Relaxed structures from a DFT study of an adlayer of SiCl on Si-terminated CoSi2(111)

They can include metastable forms and reference structures, such as a clean host or a free molecule. Learned potentials proposed many of the starting structures, and made any amorphous part.

A slab (Cl11Co36Si83), relaxed in rev-vdW-DF2 with the first 54 atoms held:
130
Lattice="11.3475 0 0 -5.6737 9.8272 0 0 0 27.5" pbc="T T F"
Si 0 2.184 6
Si 3.783 2.184 6
Si 7.565 2.184 6
Si -1.891 5.46 6
Si 1.891 5.46 6
Si 5.674 5.46 6
Si -3.782 8.735 6
Si 0 8.735 6
Si 3.783 8.735 6
Co 1.891 1.092 6.772
Co 5.674 1.092 6.772
Co 9.456 1.092 6.772
Co 0 4.368 6.772
Co 3.783 4.368 6.772
Co 7.565 4.368 6.772
Co -1.891 7.643 6.772
Co 1.891 7.643 6.772
Co 5.674 7.643 6.772
Si 0 0 7.544
Si 3.783 0 7.544
Si 7.565 0 7.544
Si -1.891 3.276 7.544
Si 1.891 3.276 7.544
Si 5.674 3.276 7.544
Si -3.783 6.552 7.544
Si 0 6.552 7.544
Si 3.783 6.552 7.544
Si 1.891 1.092 9.088
Si 5.674 1.092 9.088
Si 9.456 1.092 9.088
Si 0 4.368 9.088
Si 3.783 4.368 9.088
Si 7.565 4.368 9.088
Si -1.891 7.643 9.088
Si 1.891 7.643 9.088
Si 5.674 7.643 9.088
Co 0 0 9.861
Co 3.783 0 9.861
Co 7.565 0 9.861
Co -1.891 3.276 9.861
Co 1.891 3.276 9.861
Co 5.674 3.276 9.861
Co -3.783 6.552 9.861
Co 0 6.552 9.861
Co 3.783 6.552 9.861
Si 0 2.184 10.633
Si 3.783 2.184 10.633
Si 7.565 2.184 10.633
Si -1.891 5.46 10.633
Si 1.891 5.46 10.633
Si 5.674 5.46 10.633
Si -3.782 8.735 10.633
Si 0 8.735 10.633
Si 3.783 8.735 10.633
Si 0.005 0.005 12.172
Si 3.794 0.009 12.173
Si 7.551 0.017 12.175
Si -1.902 3.299 12.172
Si 1.901 3.291 12.171
Si 5.664 3.275 12.164
Si -3.772 6.538 12.173
Si 3.787 6.535 12.176
Si 0.002 6.557 12.181
Co -0.004 2.204 12.922
Co -3.768 8.726 12.925
Co 3.777 8.734 12.921
Co 3.788 2.192 12.966
Co 7.542 2.207 12.971
Co 5.68 5.431 12.968
Co -1.879 5.471 13.013
Co 1.9 5.46 12.983
Co 0 8.749 12.983
Si 1.884 1.093 13.662
Si 9.445 1.105 13.656
Si 0.009 4.377 13.739
Si 1.883 7.645 13.719
Si 5.676 7.632 13.656
Si -1.882 7.655 13.739
Si 5.659 1.103 13.761
Si 3.781 4.359 13.761
Si 7.582 4.384 13.762
Si -0.023 2.23 15.18
Si 3.743 2.182 15.243
Si 7.508 2.244 15.244
Si 5.682 5.409 15.241
Si -3.772 8.72 15.18
Si 3.745 8.729 15.164
Si 1.893 5.449 15.274
Si -1.869 5.491 15.298
Si -0.022 8.771 15.275
Co 1.82 1.07 15.97
Co 9.403 1.129 16.001
Co 5.666 7.603 16.001
Co 1.917 7.677 16.105
Co 5.628 1.143 16.186
Co 3.786 4.336 16.187
Co 0.047 4.371 16.178
Co 7.607 4.409 16.243
Co -1.881 7.714 16.175
Si 11.321 0 16.399
Si 3.774 6.517 16.645
Si 7.511 0.04 16.651
Si 9.464 3.233 16.702
Si 0.073 6.611 16.728
Si 7.517 6.605 16.7
Si 3.666 0.043 16.799
Si 1.853 3.186 16.798
Si 5.762 3.346 16.819
Si 9.424 0.773 18.215
Si 5.323 7.87 18.202
Si 2.848 8.235 18.191
Si 4.917 1.466 18.312
Si 3.715 3.562 18.31
Si -0.465 4.325 18.357
Si 8.42 4.9 18.365
Si -2.198 7.335 18.358
Si 2.182 1.302 18.525
Si 0.142 0.166 19.179
Si -0.324 6.422 19.386
Cl 8.296 1.681 19.692
Cl 5.559 6.482 19.716
Cl 5.511 0.4 19.966
Cl -0.053 3.131 20.018
Cl 3.123 4.619 19.968
Cl -3.067 8.297 19.991
Cl 2.085 7.784 20.083
Cl 7.86 4.606 20.337
Cl 2.66 1.577 20.647
Cl 5.373 9.713 21.201
Cl -0.495 6.326 21.453

A slab (Cl11Co36Si83), relaxed in rev-vdW-DF2 with the first 54 atoms held:
130
Lattice="11.3475 0 0 -5.6737 9.8272 0 0 0 27.5" pbc="T T F"
Si 0 2.184 6
Si 3.783 2.184 6
Si 7.565 2.184 6
Si -1.891 5.46 6
Si 1.891 5.46 6
Si 5.674 5.46 6
Si -3.782 8.735 6
Si 0 8.735 6
Si 3.783 8.735 6
Co 1.891 1.092 6.772
Co 5.674 1.092 6.772
Co 9.456 1.092 6.772
Co 0 4.368 6.772
Co 3.783 4.368 6.772
Co 7.565 4.368 6.772
Co -1.891 7.643 6.772
Co 1.891 7.643 6.772
Co 5.674 7.643 6.772
Si 0 0 7.544
Si 3.783 0 7.544
Si 7.565 0 7.544
Si -1.891 3.276 7.544
Si 1.891 3.276 7.544
Si 5.674 3.276 7.544
Si -3.783 6.552 7.544
Si 0 6.552 7.544
Si 3.783 6.552 7.544
Si 1.891 1.092 9.088
Si 5.674 1.092 9.088
Si 9.456 1.092 9.088
Si 0 4.368 9.088
Si 3.783 4.368 9.088
Si 7.565 4.368 9.088
Si -1.891 7.643 9.088
Si 1.891 7.643 9.088
Si 5.674 7.643 9.088
Co 0 0 9.861
Co 3.783 0 9.861
Co 7.565 0 9.861
Co -1.891 3.276 9.861
Co 1.891 3.276 9.861
Co 5.674 3.276 9.861
Co -3.783 6.552 9.861
Co 0 6.552 9.861
Co 3.783 6.552 9.861
Si 0 2.184 10.633
Si 3.783 2.184 10.633
Si 7.565 2.184 10.633
Si -1.891 5.46 10.633
Si 1.891 5.46 10.633
Si 5.674 5.46 10.633
Si -3.782 8.735 10.633
Si 0 8.735 10.633
Si 3.783 8.735 10.633
Si 3.766 0.01 12.17
Si 7.556 0.007 12.173
Si -1.883 3.267 12.174
Si 1.885 3.273 12.17
Si 5.658 3.282 12.166
Si -3.765 6.555 12.168
Si 0.01 6.556 12.169
Si 3.794 6.554 12.172
Si -5.668 9.824 12.17
Co 3.785 8.742 12.95
Co 0.004 2.163 12.978
Co 3.768 2.191 12.971
Co 7.547 2.191 12.954
Co -1.864 5.456 12.969
Co 1.904 5.458 12.954
Co 5.689 5.467 12.957
Co -3.786 8.732 12.969
Co -0.024 8.745 12.955
Si 5.653 1.101 13.71
Si 9.447 1.099 13.707
Si 0.022 4.342 13.726
Si 3.793 4.372 13.715
Si 7.584 4.377 13.702
Si -1.906 7.641 13.729
Si 1.88 7.652 13.681
Si 5.669 7.652 13.72
Si 1.888 1.083 13.754
Si 3.731 2.202 15.242
Si 7.543 2.204 15.214
Si -1.838 5.446 15.228
Si 1.904 5.444 15.219
Si 5.719 5.486 15.208
Si -3.817 8.741 15.243
Si -0.058 8.752 15.22
Si 3.778 8.773 15.215
Si 0.021 2.118 15.275
Co 1.813 7.669 16.025
Co 5.62 1.126 16.127
Co 9.389 1.109 16.07
Co 0.097 4.312 16.137
Co 3.831 4.412 16.123
Co 7.631 4.398 16.113
Co 5.65 7.671 16.118
Co 1.856 1.057 16.171
Co -1.921 7.652 16.165
Si 7.477 0.051 16.637
Si 9.482 3.222 16.636
Si 5.736 3.321 16.578
Si 0.019 6.544 16.645
Si 3.717 6.59 16.592
Si 7.49 6.568 16.713
Si -1.944 9.798 16.686
Si 1.982 3.274 16.813
Si 11.316 0.011 16.866
Si 2.592 8.027 18.104
Si 9.382 0.265 18.247
Si -2.788 4.862 18.172
Si 5.207 1.303 18.319
Si 2.786 1.593 18.326
Si -0.287 4.275 18.313
Si 4.409 4.747 18.346
Si 5.445 6.885 18.279
Si -2.002 7.23 18.351
Si -0.256 6.246 19.54
Si 5.638 3.191 19.601
Cl -0.201 2.786 19.747
Cl 2.807 4.645 19.762
Cl -0.31 9.624 19.773
Cl -3.185 7.951 19.898
Cl 1.758 7.482 20.032
Cl 8.629 0.998 20.06
Cl 7.656 4.276 20.089
Cl 5.114 7.742 20.175
Cl 2.266 1.164 20.284
Cl 5.234 2.92 21.613
Cl -0.644 5.967 21.567

A slab (Cl13Co36Si85), relaxed in rev-vdW-DF2 with the first 54 atoms held:
134
Lattice="11.3475 0 0 -5.6737 9.8272 0 0 0 27.5" pbc="T T F"
Si 0 2.184 6
Si 3.783 2.184 6
Si 7.565 2.184 6
Si -1.891 5.46 6
Si 1.891 5.46 6
Si 5.674 5.46 6
Si -3.782 8.735 6
Si 0 8.735 6
Si 3.783 8.735 6
Co 1.891 1.092 6.772
Co 5.674 1.092 6.772
Co 9.456 1.092 6.772
Co 0 4.368 6.772
Co 3.783 4.368 6.772
Co 7.565 4.368 6.772
Co -1.891 7.643 6.772
Co 1.891 7.643 6.772
Co 5.674 7.643 6.772
Si 0 0 7.544
Si 3.783 0 7.544
Si 7.565 0 7.544
Si -1.891 3.276 7.544
Si 1.891 3.276 7.544
Si 5.674 3.276 7.544
Si -3.783 6.552 7.544
Si 0 6.552 7.544
Si 3.783 6.552 7.544
Si 1.891 1.092 9.088
Si 5.674 1.092 9.088
Si 9.456 1.092 9.088
Si 0 4.368 9.088
Si 3.783 4.368 9.088
Si 7.565 4.368 9.088
Si -1.891 7.643 9.088
Si 1.891 7.643 9.088
Si 5.674 7.643 9.088
Co 0 0 9.861
Co 3.783 0 9.861
Co 7.565 0 9.861
Co -1.891 3.276 9.861
Co 1.891 3.276 9.861
Co 5.674 3.276 9.861
Co -3.783 6.552 9.861
Co 0 6.552 9.861
Co 3.783 6.552 9.861
Si 0 2.184 10.633
Si 3.783 2.184 10.633
Si 7.565 2.184 10.633
Si -1.891 5.46 10.633
Si 1.891 5.46 10.633
Si 5.674 5.46 10.633
Si -3.782 8.735 10.633
Si 0 8.735 10.633
Si 3.783 8.735 10.633
Si 0.006 0.03 12.177
Si -1.891 3.298 12.169
Si 1.895 3.286 12.168
Si 5.674 3.273 12.163
Si 0.011 6.542 12.173
Si 3.773 6.549 12.166
Si 7.531 6.535 12.178
Si -1.879 9.818 12.17
Si 1.908 9.825 12.175
Co 3.788 2.18 12.945
Co 7.573 2.189 12.939
Co -3.785 8.73 12.932
Co 3.804 8.733 12.944
Co 0.001 2.236 12.966
Co 5.623 5.43 13.017
Co -1.9 5.476 12.958
Co 1.899 5.452 12.996
Co 0.023 8.721 12.964
Si 1.881 1.103 13.679
Si 5.68 1.087 13.689
Si 9.479 1.107 13.703
Si 7.56 4.369 13.706
Si 1.916 7.648 13.734
Si 5.678 7.63 13.708
Si -1.888 7.657 13.702
Si 3.738 4.321 13.779
Si -0.016 4.407 13.774
Si 3.767 2.142 15.208
Si 7.565 2.188 15.19
Si -1.919 5.5 15.224
Si 1.888 5.467 15.246
Si -3.789 8.729 15.182
Si 0.044 8.72 15.227
Si 3.807 8.733 15.2
Si 0.046 2.316 15.269
Si 5.556 5.387 15.28
Co 1.869 1.058 16.003
Co 5.71 1.096 16.061
Co 9.452 1.092 16.063
Co 7.533 4.362 16.103
Co 2.016 7.627 16.142
Co 5.688 7.622 16.14
Co -1.92 7.69 16.118
Co -0.085 4.55 16.232
Co 3.592 4.145 16.427
Si 0.022 -0.001 16.511
Si 3.728 0.039 16.646
Si -3.764 6.555 16.567
Si 7.62 0.003 16.661
Si 5.655 3.208 16.72
Si 9.412 3.303 16.65
Si 3.86 6.476 16.803
Si -0.013 6.738 16.787
Si 1.712 4.601 17.545
Si 2.375 2.386 17.7
Si 5.573 0.412 18.194
Si 9.974 1.291 18.221
Si -0.076 3.244 18.285
Si 7.053 4.652 18.272
Si 1.102 8.196 18.327
Si 4.691 4.821 18.376
Si -2.161 7.503 18.368
Si 5.654 8.092 18.391
Cl 1.84 5.498 19.395
Si 7.176 6.77 19.38
Si 0.392 0.299 19.574
Cl -1.262 6.033 19.578
Cl 3.964 7.794 19.588
Si -1.889 9.351 19.718
Cl 8.64 0.978 19.762
Si 2.438 1.391 19.797
Cl 5.665 1.603 19.936
Cl 7.843 3.796 19.98
Cl -0.223 3.399 20.392
Cl 4.492 4.503 20.414
Cl 1.194 8.216 20.433
Cl 7.099 6.688 21.435
Cl 11.231 0.02 21.574
Cl 2.585 2.209 21.685
Cl -1.638 8.867 21.717

A slab (Cl13Co36Si85), relaxed in rev-vdW-DF2 with the first 54 atoms held:
134
Lattice="11.3475 0 0 -5.6737 9.8272 0 0 0 27.5" pbc="T T F"
Si 0 2.184 6
Si 3.783 2.184 6
Si 7.565 2.184 6
Si -1.891 5.46 6
Si 1.891 5.46 6
Si 5.674 5.46 6
Si -3.782 8.735 6
Si 0 8.735 6
Si 3.783 8.735 6
Co 1.891 1.092 6.772
Co 5.674 1.092 6.772
Co 9.456 1.092 6.772
Co 0 4.368 6.772
Co 3.783 4.368 6.772
Co 7.565 4.368 6.772
Co -1.891 7.643 6.772
Co 1.891 7.643 6.772
Co 5.674 7.643 6.772
Si 0 0 7.544
Si 3.783 0 7.544
Si 7.565 0 7.544
Si -1.891 3.276 7.544
Si 1.891 3.276 7.544
Si 5.674 3.276 7.544
Si -3.783 6.552 7.544
Si 0 6.552 7.544
Si 3.783 6.552 7.544
Si 1.891 1.092 9.088
Si 5.674 1.092 9.088
Si 9.456 1.092 9.088
Si 0 4.368 9.088
Si 3.783 4.368 9.088
Si 7.565 4.368 9.088
Si -1.891 7.643 9.088
Si 1.891 7.643 9.088
Si 5.674 7.643 9.088
Co 0 0 9.861
Co 3.783 0 9.861
Co 7.565 0 9.861
Co -1.891 3.276 9.861
Co 1.891 3.276 9.861
Co 5.674 3.276 9.861
Co -3.783 6.552 9.861
Co 0 6.552 9.861
Co 3.783 6.552 9.861
Si 0 2.184 10.633
Si 3.783 2.184 10.633
Si 7.565 2.184 10.633
Si -1.891 5.46 10.633
Si 1.891 5.46 10.633
Si 5.674 5.46 10.633
Si -3.782 8.735 10.633
Si 0 8.735 10.633
Si 3.783 8.735 10.633
Si -0.004 0.032 12.174
Si 7.575 0.007 12.168
Si 1.888 3.267 12.156
Si 5.666 3.268 12.169
Si 9.443 3.29 12.167
Si 7.534 6.543 12.172
Si -0.016 6.556 12.154
Si 3.785 6.563 12.154
Si -1.871 9.814 12.174
Co 1.887 5.462 12.906
Co -3.788 8.74 12.944
Co -0.008 2.233 13.006
Co 3.775 2.173 12.972
Co 7.561 2.188 12.963
Co 5.629 5.44 13.007
Co -1.909 5.475 12.971
Co 0.037 8.717 13.007
Co 3.793 8.743 12.971
Si 1.872 1.097 13.708
Si 5.673 1.093 13.722
Si 9.449 1.1 13.719
Si 3.748 4.337 13.737
Si -0.024 4.416 13.736
Si 7.553 4.37 13.722
Si 1.932 7.641 13.737
Si 5.675 7.637 13.707
Si -1.89 7.66 13.71
Si 1.88 5.467 15.061
Si 3.748 2.18 15.234
Si 7.552 2.193 15.227
Si -1.904 5.493 15.235
Si -3.794 8.744 15.189
Si 3.792 8.73 15.234
Si -0.025 2.305 15.262
Si 5.571 5.402 15.262
Si 0.09 8.696 15.263
Co 1.855 1.055 16.134
Co 5.689 1.081 16.137
Co 9.444 1.133 16.137
Co 7.52 4.362 16.137
Co -1.931 7.697 16.137
Co 5.713 7.654 16.133
Co 3.558 4.273 16.285
Co 0.003 4.61 16.284
Co 2.074 7.519 16.286
Si 3.76 0.031 16.566
Si -3.77 6.556 16.564
Si 5.646 9.816 16.563
Si 5.596 3.227 16.729
Si -1.92 3.368 16.732
Si 1.96 9.803 16.731
Si 1.68 3.111 16.883
Si 4.018 6.477 16.881
Si -0.065 6.816 16.885
Si 1.876 5.467 17.459
Si 5.647 0.529 18.298
Si 9.933 1.375 18.299
Si 7.061 4.669 18.298
Si 2.216 0.957 18.406
Si 4.687 4.767 18.447
Si -2.201 7.423 18.407
Si 5.609 8.021 18.403
Si -0.135 3.382 18.453
Si 1.079 8.252 18.45
Si 0.342 0.259 19.436
Si 7.152 6.751 19.436
Si -1.878 9.395 19.438
Cl 1.875 5.464 19.523
Cl 2.902 2.507 19.653
Cl -1.2 6.054 19.652
Cl 3.923 7.837 19.651
Cl 8.761 0.984 19.962
Cl 5.891 1.738 19.962
Cl 7.984 3.847 19.959
Cl -0.164 3.405 20.564
Cl 4.677 4.732 20.557
Cl 1.11 8.259 20.561
Cl 0.314 0.193 21.494
Cl 7.218 6.751 21.493
Cl -1.913 9.451 21.495

A slab (Cl13Co36Si85), relaxed in rev-vdW-DF2 with the first 54 atoms held:
134
Lattice="11.3475 0 0 -5.6737 9.8272 0 0 0 27.5" pbc="T T F"
Si 0 2.184 6
Si 3.783 2.184 6
Si 7.565 2.184 6
Si -1.891 5.46 6
Si 1.891 5.46 6
Si 5.674 5.46 6
Si -3.782 8.735 6
Si 0 8.735 6
Si 3.783 8.735 6
Co 1.891 1.092 6.772
Co 5.674 1.092 6.772
Co 9.456 1.092 6.772
Co 0 4.368 6.772
Co 3.783 4.368 6.772
Co 7.565 4.368 6.772
Co -1.891 7.643 6.772
Co 1.891 7.643 6.772
Co 5.674 7.643 6.772
Si 0 0 7.544
Si 3.783 0 7.544
Si 7.565 0 7.544
Si -1.891 3.276 7.544
Si 1.891 3.276 7.544
Si 5.674 3.276 7.544
Si -3.783 6.552 7.544
Si 0 6.552 7.544
Si 3.783 6.552 7.544
Si 1.891 1.092 9.088
Si 5.674 1.092 9.088
Si 9.456 1.092 9.088
Si 0 4.368 9.088
Si 3.783 4.368 9.088
Si 7.565 4.368 9.088
Si -1.891 7.643 9.088
Si 1.891 7.643 9.088
Si 5.674 7.643 9.088
Co 0 0 9.861
Co 3.783 0 9.861
Co 7.565 0 9.861
Co -1.891 3.276 9.861
Co 1.891 3.276 9.861
Co 5.674 3.276 9.861
Co -3.783 6.552 9.861
Co 0 6.552 9.861
Co 3.783 6.552 9.861
Si 0 2.184 10.633
Si 3.783 2.184 10.633
Si 7.565 2.184 10.633
Si -1.891 5.46 10.633
Si 1.891 5.46 10.633
Si 5.674 5.46 10.633
Si -3.782 8.735 10.633
Si 0 8.735 10.633
Si 3.783 8.735 10.633
Si 3.789 0.006 12.182
Si 7.569 0.005 12.167
Si 11.33 0.024 12.181
Si -1.894 3.282 12.158
Si 1.886 3.277 12.152
Si 5.68 3.267 12.166
Si 7.556 6.518 12.184
Si -0.004 6.559 12.154
Si 3.777 6.559 12.156
Co 7.578 2.184 12.95
Co 1.885 5.467 12.948
Co -3.796 8.72 12.908
Co -0.002 2.229 12.992
Co 3.779 2.208 12.978
Co -1.871 5.449 12.993
Co 5.634 5.433 13.003
Co 0.017 8.733 12.975
Co 3.766 8.732 12.98
Si 1.89 1.089 13.675
Si 5.67 1.104 13.706
Si 9.467 1.103 13.725
Si 0.001 4.382 13.749
Si 3.75 4.356 13.745
Si 7.565 4.365 13.704
Si 5.667 7.637 13.691
Si -1.893 7.653 13.688
Si 1.882 7.656 13.746
Si 1.851 5.461 15.122
Si 7.599 2.174 15.209
Si -3.791 8.717 15.154
Si 0.017 8.746 15.243
Si 3.753 8.752 15.244
Si 3.735 2.223 15.274
Si 0.019 2.278 15.28
Si 5.609 5.38 15.264
Si -1.84 5.457 15.267
Co 1.865 1.043 15.976
Co 9.489 1.105 16.131
Co 5.696 1.151 16.055
Co 7.572 4.362 16.098
Co 5.664 7.611 16.098
Co -1.926 7.678 16.057
Co 1.904 7.591 16.27
Co 3.599 4.388 16.453
Co 0.115 4.48 16.468
Si -3.775 6.553 16.535
Si -5.63 9.8 16.547
Si 3.847 6.589 16.639
Si 3.719 0.042 16.664
Si 7.613 0.038 16.742
Si 5.67 3.266 16.714
Si 9.416 3.319 16.745
Si -0.134 6.724 16.865
Si 1.811 2.893 17.187
Si 1.895 5.465 17.558
Si 5.562 0.51 18.178
Si 10.166 1.27 18.292
Si 7.183 4.436 18.292
Si -2.378 7.577 18.315
Si 5.574 7.866 18.35
Si 0.906 8.282 18.419
Si -0.269 3.395 18.489
Si 4.38 3.85 18.597
Si 7.047 6.499 19.344
Si -2.72 9.741 19.291
Si 0.589 0.022 19.391
Si 2.843 2.275 19.353
Cl 3.803 7.621 19.417
Cl 1.842 5.352 19.628
Cl -1.333 6.251 19.612
Cl 8.839 0.785 19.799
Cl 5.768 1.469 20.009
Cl 7.954 3.595 20.004
Cl 4.835 4.81 20.406
Cl 1.107 8.213 20.499
Cl -0.379 3.515 20.565
Cl -2.121 9.263 21.243
Cl 2.573 2.639 21.382
Cl 7.235 6.595 21.398
Cl -5.552 9.765 21.422
